Relaxed structures: Al0.5Ga0.5As/AlAs0.75P0.25 on GaAs(001)

Each layer is strained to the substrate's lattice, and an alloy is one quasirandom cell.

A superlattice of the two layers (Al36As42Ga12P6), relaxed in r2SCAN:
96
Lattice="7.9917 0 0 0 7.9917 0 0 0 33.7203" pbc="T T T"
Ga 0.001 4.002 0.732
Ga 3.994 4.039 0.699
Ga 4.006 7.949 0.684
Al 7.984 7.985 0.718
As 2.007 4.004 2.134
As 5.984 4.001 2.132
As 2.006 7.983 2.113
As 5.987 7.986 2.129
Al 2.01 1.994 3.53
Al 5.981 1.997 3.541
Al 2 5.997 3.544
Ga 5.99 5.992 3.551
As 0.002 1.995 4.943
As 3.993 1.994 4.964
As 0.003 5.997 4.962
As 3.992 5.998 4.967
Al 0 0.003 6.375
Al 3.997 0 6.386
Al 0.001 3.993 6.367
Ga 3.997 3.997 6.381
As 1.996 0.003 7.793
As 5.996 0.002 7.793
As 1.994 3.992 7.792
As 5.998 3.994 7.791
Al 1.998 1.998 9.213
Ga 5.992 1.999 9.215
Ga 1.998 5.991 9.207
Ga 5.993 5.993 9.21
As 0.002 1.995 10.628
As 3.994 1.997 10.629
As 0.001 5.997 10.626
As 3.995 5.995 10.628
Al 0.003 0 12.045
Ga 3.999 3.996 12.043
Ga 7.99 3.998 12.038
Ga 3.995 0 12.052
As 1.993 0.002 13.476
As 5.999 0.003 13.461
As 1.996 3.994 13.457
As 5.996 3.992 13.459
Al 1.994 2.008 14.886
Al 5.997 1.997 14.882
Al 1.999 5.984 14.876
Ga 5.993 5.993 14.869
As 4 2.011 16.293
As 7.988 2.009 16.314
As 3.998 5.982 16.291
As 7.991 5.983 16.294
Al 3.995 0 17.686
Al 4.036 3.997 17.726
Al 7.951 4.007 17.742
Al 0.001 7.981 17.703
As 2.006 4.008 19.116
P 5.985 4.006 19.1
As 2.007 7.98 19.118
As 5.985 7.982 19.099
Al 5.99 2.04 20.449
Al 2.001 2 20.515
Al 5.951 5.953 20.489
Al 2.044 5.991 20.555
As 4.02 2.004 21.896
As 7.967 2.004 21.892
P 4.022 5.987 21.898
As 7.969 5.988 21.89
Al 4.043 4.037 23.274
Al 7.945 3.999 23.308
Al 4.049 7.95 23.265
Al 7.94 7.989 23.299
As 2.006 4.002 24.653
P 5.986 4.002 24.658
As 2.006 7.986 24.652
P 5.986 7.985 24.656
Al 5.987 1.998 25.979
Al 5.994 5.994 25.988
Al 2.003 2.004 26.062
Al 1.998 5.988 26.071
As 4.022 2.006 27.44
As 7.966 2.006 27.443
As 4.022 5.986 27.441
As 7.965 5.986 27.442
Al 4.009 0.001 28.837
Al 7.978 7.985 28.847
Al 4.048 3.996 28.87
Al 7.938 4.003 28.881
As 2.005 4.005 30.237
As 2.004 7.982 30.244
P 5.985 4.006 30.26
As 5.987 7.983 30.269
Al 1.997 2.003 31.638
Al 5.992 2.044 31.613
Al 5.948 5.949 31.653
Al 2.045 5.988 31.676
As 4.001 2.007 33.033
As 7.983 2.003 33.036
P 4.002 5.985 33.033
As 7.986 5.988 33.027
